Relaxed structures: Cmcm YGe(010) on Pm-3m VIr3(110)

5 cells of YGe(010) on 4 of VIr3(110), with [001] along [001]; the film is strained by +0.5% and −3.6% in the plane and +0.6% along its normal. The learned potential PET-MAD placed the film on the substrate, for up to three pairs of terminations. DFT then relaxed up to 6 Å on each side of the interface, with the rest of the substrate held and the rest of the film rigid, and the same atoms of each slab alone.

The interface (30 Ge, 60 Ir, 20 V and 30 Y atoms), relaxed in r2SCAN+rVV10:
140
Lattice="3.7997 0 0 0 21.4942 0 0 0 40.96" pbc="T T F"
Ir 3.798 5.37 6.779
Ir 3.798 10.744 6.779
Ir 3.798 16.117 6.779
Ir 3.798 21.491 6.779
V 0.002 2.692 6.868
V 0.002 8.066 6.868
V 0.002 13.439 6.868
V 0.002 18.813 6.868
Ir 1.899 1.35 7.913
Ir 1.899 4.021 7.913
Ir 1.899 6.723 7.913
Ir 1.899 9.394 7.913
Ir 1.899 12.097 7.913
Ir 1.899 14.768 7.913
Ir 1.899 17.47 7.913
Ir 1.899 20.141 7.913
V 0.002 0.001 9.337
Ir 3.799 2.687 9.333
V 0.002 5.374 9.337
Ir 3.799 8.06 9.333
V 0.002 10.748 9.337
Ir 3.799 13.434 9.333
V 0.002 16.121 9.337
Ir 3.799 18.807 9.333
Ir 1.9 1.342 10.669
Ir 1.899 4.031 10.671
Ir 1.9 6.715 10.669
Ir 1.899 9.404 10.671
Ir 1.9 12.089 10.669
Ir 1.899 14.778 10.671
Ir 1.9 17.462 10.669
Ir 1.899 20.151 10.671
Ir 0 0 12.019
V 0 2.687 12.019
Ir 0 5.373 12.019
V 0 8.06 12.019
Ir 0 10.747 12.019
V 0 13.434 12.019
Ir 0 16.121 12.019
V 0 18.807 12.019
Ir 1.9 1.343 13.362
Ir 1.9 4.03 13.362
Ir 1.9 6.717 13.362
Ir 1.9 9.404 13.362
Ir 1.9 12.09 13.362
Ir 1.9 14.777 13.362
Ir 1.9 17.464 13.362
Ir 1.9 20.151 13.362
Ir 0 2.69 14.688
Ir 0 8.058 14.689
Ir 0 13.421 14.699
Ir 0 18.821 14.698
V 0 5.373 14.75
V 0 10.761 14.774
V 0 16.121 14.757
V 0 21.481 14.773
Ir 1.9 1.315 16.005
Ir 1.9 4.036 16.027
Ir 1.9 6.712 16.027
Ir 1.9 9.432 16.008
Ir 1.9 14.772 16.018
Ir 1.9 17.471 16.018
Ir 1.9 12.09 16.086
Ir 1.9 20.152 16.085
Ir 0 16.122 17.298
Ir 0 0.008 17.404
V 0 2.703 17.392
Ir 0 5.374 17.383
V 0 8.045 17.39
Ir 0 10.741 17.407
V 0 13.446 17.471
V 0 18.798 17.47
Ir 1.9 1.478 18.608
Ir 1.9 9.271 18.615
Ir 1.9 4.01 18.708
Ir 1.9 6.737 18.704
Ir 1.9 14.79 18.653
Ir 1.9 17.457 18.653
Ir 1.9 12.053 18.858
Ir 1.9 20.196 18.858
Y 0 5.381 20.434
Y 0 0.75 20.458
Y 0 10.025 20.455
Y 0 13.885 20.555
Y 0 18.375 20.554
Ge 1.899 16.129 20.892
Ge 1.9 3.032 20.993
Ge 1.9 7.739 20.978
Ge 1.9 11.945 21.409
Ge 1.899 20.317 21.407
Ge 3.799 3.245 22.809
Ge 3.799 7.531 22.798
Ge 3.799 16.133 22.756
Ge 3.799 11.844 23.093
Ge 3.799 20.42 23.091
Y 1.899 5.388 23.549
Y 1.899 1.118 23.561
Y 1.899 9.652 23.562
Y 1.899 14.051 23.608
Y 1.899 18.214 23.608
Y 3.799 3.237 25.917
Y 3.799 7.536 25.917
Y 3.799 11.834 25.917
Y 3.799 16.133 25.917
Y 3.799 20.432 25.917
Ge 1.9 1.087 26.508
Ge 1.9 5.386 26.508
Ge 1.9 9.685 26.508
Ge 1.9 13.984 26.508
Ge 1.9 18.283 26.508
Ge 0 1.088 28.315
Ge 0 5.387 28.315
Ge 0 9.685 28.315
Ge 0 13.984 28.315
Ge 0 18.283 28.315
Y 1.9 3.237 28.906
Y 1.9 7.536 28.906
Y 1.9 11.835 28.906
Y 1.9 16.134 28.906
Y 1.9 20.433 28.906
Y 3.797 1.089 31.27
Y 3.797 5.387 31.27
Y 3.797 9.686 31.27
Y 3.797 13.985 31.27
Y 3.797 18.284 31.27
Ge 1.895 3.238 31.88
Ge 1.895 7.537 31.88
Ge 1.895 11.836 31.88
Ge 1.895 16.135 31.88
Ge 1.895 20.434 31.88
Ge 3.794 3.242 33.707
Ge 3.794 7.541 33.707
Ge 3.794 11.84 33.707
Ge 3.794 16.139 33.707
Ge 3.794 20.438 33.707
Y 1.893 1.095 34.18
Y 1.893 5.394 34.18
Y 1.893 9.693 34.18
Y 1.893 13.992 34.18
Y 1.893 18.29 34.18

The strained slab of Cmcm YGe(010) alone (30 Ge and 30 Y atoms), relaxed in r2SCAN+rVV10:
60
Lattice="3.7997 0 0 0 21.4942 0 0 0 26.88" pbc="T T F"
Y 3.794 1.094 6.667
Y 3.794 5.393 6.667
Y 3.794 9.692 6.667
Y 3.794 13.991 6.667
Y 3.794 18.289 6.667
Ge 1.894 3.243 7.125
Ge 1.894 7.542 7.125
Ge 1.894 11.841 7.125
Ge 1.894 16.14 7.125
Ge 1.894 20.439 7.125
Ge 3.794 3.243 8.98
Ge 3.794 7.541 8.98
Ge 3.794 11.84 8.98
Ge 3.794 16.139 8.98
Ge 3.794 20.438 8.98
Y 1.894 1.093 9.558
Y 1.894 5.392 9.558
Y 1.894 9.691 9.558
Y 1.894 13.989 9.558
Y 1.894 18.288 9.558
Y 3.795 3.241 11.945
Y 3.795 7.54 11.945
Y 3.795 11.839 11.945
Y 3.795 16.137 11.945
Y 3.795 20.436 11.945
Ge 1.896 1.091 12.536
Ge 1.896 5.39 12.536
Ge 1.896 9.689 12.536
Ge 1.896 13.988 12.536
Ge 1.896 18.287 12.536
Ge 3.796 1.092 14.343
Ge 3.796 5.391 14.343
Ge 3.796 9.69 14.343
Ge 3.796 13.988 14.343
Ge 3.796 18.287 14.343
Y 1.896 3.241 14.933
Y 1.896 7.54 14.933
Y 1.896 11.839 14.933
Y 1.896 16.138 14.933
Y 1.896 20.437 14.933
Y 3.793 1.093 17.298
Y 3.793 5.392 17.298
Y 3.793 9.691 17.298
Y 3.793 13.989 17.298
Y 3.793 18.288 17.298
Ge 1.891 3.243 17.908
Ge 1.891 7.541 17.908
Ge 1.891 11.84 17.908
Ge 1.891 16.139 17.908
Ge 1.891 20.438 17.908
Ge 3.79 3.246 19.735
Ge 3.79 7.545 19.735
Ge 3.79 11.844 19.735
Ge 3.79 16.143 19.735
Ge 3.79 20.442 19.735
Y 1.889 1.099 20.207
Y 1.889 5.398 20.207
Y 1.889 9.697 20.207
Y 1.889 13.996 20.207
Y 1.889 18.294 20.207

The interface (30 Ge, 60 Ir, 20 V and 30 Y atoms), relaxed in r2SCAN+rVV10:
140
Lattice="3.7997 0 0 0 21.4942 0 0 0 43.2" pbc="T T F"
V 0.002 2.692 7.641
Ir 3.798 5.37 7.552
V 0.002 8.066 7.641
Ir 3.798 10.744 7.552
V 0.002 13.439 7.641
Ir 3.798 16.117 7.552
V 0.002 18.813 7.641
Ir 3.798 21.491 7.552
Ir 1.899 1.35 8.685
Ir 1.899 4.021 8.685
Ir 1.899 6.723 8.685
Ir 1.899 9.394 8.685
Ir 1.899 12.097 8.685
Ir 1.899 14.768 8.685
Ir 1.899 17.47 8.685
Ir 1.899 20.141 8.685
V 0.002 0.001 10.11
Ir 3.799 2.687 10.105
V 0.002 5.374 10.11
Ir 3.799 8.06 10.105
V 0.002 10.748 10.11
Ir 3.799 13.434 10.105
V 0.002 16.121 10.11
Ir 3.799 18.807 10.105
Ir 1.9 1.342 11.442
Ir 1.899 4.031 11.444
Ir 1.9 6.715 11.442
Ir 1.899 9.404 11.444
Ir 1.9 12.089 11.442
Ir 1.899 14.778 11.444
Ir 1.9 17.462 11.442
Ir 1.899 20.151 11.444
Ir 0 0 12.792
V 0 2.687 12.792
Ir 0 5.373 12.792
V 0 8.06 12.792
Ir 0 10.747 12.792
V 0 13.434 12.792
Ir 0 16.121 12.792
V 0 18.807 12.792
Ir 1.9 1.343 14.135
Ir 1.9 4.03 14.135
Ir 1.9 6.717 14.135
Ir 1.9 9.404 14.135
Ir 1.9 12.09 14.135
Ir 1.9 14.777 14.135
Ir 1.9 17.464 14.135
Ir 1.9 20.151 14.135
Ir 0 2.696 15.451
Ir 0 8.059 15.455
V 0 10.747 15.521
Ir 0 13.435 15.456
Ir 0 18.798 15.451
V 0 -0.001 15.561
V 0 5.341 15.581
V 0 16.152 15.582
Ir 1.9 1.34 16.795
Ir 1.9 4.049 16.804
Ir 1.9 6.705 16.81
Ir 1.9 9.403 16.778
Ir 1.9 12.09 16.777
Ir 1.9 14.788 16.811
Ir 1.9 17.443 16.804
Ir 1.9 20.154 16.794
Ir 0.001 -0.001 18.091
Ir 0 10.746 18.14
Ir 0.001 5.382 18.206
V 0.001 8.057 18.182
V 0.001 13.436 18.186
Ir 0 16.109 18.205
V 0.001 2.67 18.351
V 0.001 18.82 18.351
Ir 1.9 9.413 19.427
Ir 1.9 12.078 19.426
Ir 1.901 1.348 19.452
Ir 1.901 4.017 19.547
Ir 1.901 6.823 19.482
Ir 1.901 14.669 19.485
Ir 1.9 17.475 19.545
Ir 1.901 20.142 19.451
Y 0.001 10.741 21.327
Ge 1.902 21.487 21.535
Y 0.002 6.165 21.564
Ge 1.902 8.376 21.569
Ge 1.902 13.103 21.573
Y 0.002 15.306 21.581
Y 0.002 2.151 21.666
Y 0.002 19.325 21.663
Ge 1.902 4.158 21.916
Ge 1.902 17.316 21.913
Y 1.907 8.568 24.387
Y 1.907 12.899 24.389
Y 1.906 21.481 24.382
Y 1.906 4.276 24.552
Y 1.906 17.193 24.551
Ge 0.007 10.733 25.03
Ge 0.006 2.112 25.066
Ge 0.007 6.442 25.064
Ge 0.007 15.027 25.063
Ge 0.006 19.357 25.065
Ge 1.906 2.137 26.85
Ge 1.906 6.436 26.85
Ge 1.906 10.734 26.85
Ge 1.906 15.033 26.85
Ge 1.906 19.332 26.85
Y 0.006 4.286 27.441
Y 0.006 8.585 27.441
Y 0.006 12.884 27.441
Y 0.006 17.183 27.441
Y 0.006 21.482 27.441
Y 1.906 2.136 29.827
Y 1.906 6.435 29.827
Y 1.906 10.734 29.827
Y 1.906 15.033 29.827
Y 1.906 19.331 29.827
Ge 0.007 4.286 30.418
Ge 0.007 8.584 30.418
Ge 0.007 12.883 30.418
Ge 0.007 17.182 30.418
Ge 0.007 21.481 30.418
Ge 1.906 4.286 32.194
Ge 1.906 8.585 32.194
Ge 1.906 12.884 32.194
Ge 1.906 17.183 32.194
Ge 1.906 21.482 32.194
Y 0.005 2.135 32.815
Y 0.005 6.434 32.815
Y 0.005 10.733 32.815
Y 0.005 15.031 32.815
Y 0.005 19.33 32.815
Y 1.901 4.285 35.406
Y 1.901 8.584 35.406
Y 1.901 12.883 35.406
Y 1.901 17.182 35.406
Y 1.901 21.481 35.406
Ge 0.001 2.136 35.654
Ge 0.001 6.434 35.654
Ge 0.001 10.733 35.654
Ge 0.001 15.032 35.654
Ge 0.001 19.331 35.654

The strained slab of Cmcm YGe(010) alone (30 Ge and 30 Y atoms), relaxed in r2SCAN+rVV10:
60
Lattice="3.7997 0 0 0 21.4942 0 0 0 28" pbc="T T F"
Ge 1.914 4.274 6.987
Ge 1.914 8.573 6.988
Ge 1.914 12.872 6.988
Ge 1.914 17.171 6.988
Ge 1.914 21.47 6.988
Y 0.014 2.125 7.188
Y 0.014 6.424 7.188
Y 0.014 10.723 7.188
Y 0.014 15.021 7.189
Y 0.014 19.321 7.188
Y 1.915 4.274 9.793
Y 1.915 8.573 9.793
Y 1.915 12.872 9.793
Y 1.915 17.17 9.793
Y 1.915 21.469 9.793
Ge 0.015 2.125 10.455
Ge 0.015 6.423 10.455
Ge 0.015 10.722 10.455
Ge 0.015 15.021 10.455
Ge 0.015 19.32 10.455
Ge 1.915 2.125 12.221
Ge 1.915 6.424 12.221
Ge 1.915 10.722 12.221
Ge 1.915 15.021 12.221
Ge 1.915 19.32 12.221
Y 0.015 4.274 12.812
Y 0.015 8.573 12.812
Y 0.015 12.872 12.812
Y 0.015 17.171 12.812
Y 0.015 21.47 12.812
Y 1.915 2.124 15.198
Y 1.915 6.423 15.198
Y 1.915 10.722 15.198
Y 1.915 15.021 15.198
Y 1.915 19.32 15.198
Ge 0.015 4.274 15.789
Ge 0.015 8.572 15.789
Ge 0.015 12.871 15.789
Ge 0.015 17.17 15.789
Ge 0.015 21.469 15.789
Ge 1.915 4.274 17.564
Ge 1.915 8.573 17.564
Ge 1.915 12.872 17.564
Ge 1.915 17.171 17.564
Ge 1.915 21.47 17.564
Y 0.014 2.123 18.186
Y 0.014 6.422 18.186
Y 0.014 10.721 18.186
Y 0.014 15.02 18.186
Y 0.014 19.319 18.186
Y 1.909 4.274 20.776
Y 1.909 8.572 20.776
Y 1.909 12.871 20.776
Y 1.909 17.17 20.776
Y 1.909 21.469 20.776
Ge 0.01 2.124 21.025
Ge 0.01 6.423 21.025
Ge 0.01 10.721 21.025
Ge 0.01 15.02 21.025
Ge 0.01 19.319 21.025

The interface (30 Ge, 60 Ir, 20 V and 30 Y atoms), relaxed in r2SCAN+rVV10:
140
Lattice="3.7997 0 0 0 21.4942 0 0 0 40.96" pbc="T T F"
Ir 1.902 1.296 6.751
Ir 1.904 4.08 6.753
Ir 1.902 6.669 6.751
Ir 1.904 9.454 6.753
Ir 1.902 12.043 6.751
Ir 1.904 14.827 6.753
Ir 1.902 17.416 6.751
Ir 1.904 20.201 6.753
V 0.003 0 7.876
V 0.003 5.374 7.876
V 0.003 10.747 7.876
V 0.003 16.121 7.876
Ir 0.002 2.688 8.021
Ir 0.002 8.062 8.021
Ir 0.002 13.435 8.021
Ir 0.002 18.809 8.021
Ir 1.901 1.347 9.352
Ir 1.899 4.025 9.355
Ir 1.901 6.72 9.352
Ir 1.899 9.398 9.355
Ir 1.901 12.094 9.352
Ir 1.899 14.772 9.355
Ir 1.901 17.467 9.352
Ir 1.899 20.145 9.355
V 0.003 2.685 10.641
V 0.003 8.059 10.641
V 0.003 13.432 10.641
V 0.003 18.806 10.641
Ir 0.001 0.001 10.696
Ir 0.001 5.375 10.696
Ir 0.001 10.748 10.696
Ir 0.001 16.122 10.696
Ir 1.9 1.343 12.019
Ir 1.9 4.03 12.019
Ir 1.9 6.717 12.019
Ir 1.9 9.404 12.019
Ir 1.9 12.09 12.019
Ir 1.9 14.777 12.019
Ir 1.9 17.464 12.019
Ir 1.9 20.151 12.019
V 0 0 13.362
Ir 0 2.687 13.362
V 0 5.373 13.362
Ir 0 8.06 13.362
V 0 10.747 13.362
Ir 0 13.434 13.362
V 0 16.121 13.362
Ir 0 18.807 13.362
Ir 1.9 1.339 14.713
Ir 1.9 4.034 14.713
Ir 1.9 6.728 14.722
Ir 1.9 9.413 14.702
Ir 1.9 12.105 14.722
Ir 1.9 14.762 14.722
Ir 1.9 17.455 14.702
Ir 1.9 20.139 14.722
V 0 2.687 15.948
Ir 0 5.4 16.044
Ir 0 10.773 16.028
Ir 0 16.094 16.027
Ir 0 21.467 16.044
V 0 8.024 16.067
V 0 13.434 16.106
V 0 18.844 16.067
Ir 1.899 1.321 17.419
Ir 1.899 4.052 17.419
Ir 1.899 9.405 17.401
Ir 1.899 17.462 17.402
Ir 1.899 6.721 17.494
Ir 1.899 12.085 17.535
Ir 1.899 14.781 17.532
Ir 1.899 20.146 17.494
Ir 3.799 2.687 18.493
V 0 10.678 18.467
V 0 16.19 18.466
V 0 0.122 18.646
V 0 5.253 18.646
Ir 3.799 8.12 18.735
Ir 0 18.747 18.735
Ir 0 13.435 18.873
Y 1.899 2.688 20.516
Y 1.899 6.998 20.586
Y 1.899 11.477 20.594
Y 1.899 15.393 20.593
Y 1.899 19.872 20.586
Ge 3.799 9.263 21.022
Ge 3.799 17.607 21.024
Ge 3.799 0.519 21.311
Ge 3.799 4.857 21.312
Ge 3.799 13.435 21.395
Ge 1.899 9.147 22.871
Ge 1.899 17.724 22.871
Ge 1.899 0.492 23.061
Ge 1.899 4.884 23.061
Ge 1.899 13.435 23.135
Y 3.799 2.688 23.574
Y 3.799 7.034 23.633
Y 3.799 11.262 23.634
Y 3.799 15.609 23.634
Y 3.799 19.837 23.633
Y 1.899 0.539 25.979
Y 1.899 4.838 25.979
Y 1.899 9.137 25.979
Y 1.899 13.435 25.979
Y 1.899 17.734 25.979
Ge 3.799 2.688 26.57
Ge 3.799 6.987 26.57
Ge 3.799 11.286 26.57
Ge 3.799 15.585 26.57
Ge 3.799 19.884 26.57
Ge 1.899 2.689 28.376
Ge 1.899 6.988 28.376
Ge 1.899 11.287 28.376
Ge 1.899 15.585 28.376
Ge 1.899 19.884 28.376
Y 3.799 0.539 28.967
Y 3.799 4.838 28.967
Y 3.799 9.137 28.967
Y 3.799 13.436 28.967
Y 3.799 17.735 28.967
Y 1.897 2.69 31.332
Y 1.897 6.989 31.332
Y 1.897 11.287 31.332
Y 1.897 15.586 31.332
Y 1.897 19.885 31.332
Ge 3.794 0.541 31.941
Ge 3.794 4.84 31.941
Ge 3.794 9.138 31.941
Ge 3.794 13.437 31.941
Ge 3.794 17.736 31.941
Ge 1.893 0.544 33.769
Ge 1.893 4.843 33.769
Ge 1.893 9.142 33.769
Ge 1.893 13.441 33.769
Ge 1.893 17.74 33.769
Y 3.792 2.696 34.241
Y 3.792 6.995 34.241
Y 3.792 11.294 34.241
Y 3.792 15.593 34.241
Y 3.792 19.891 34.241
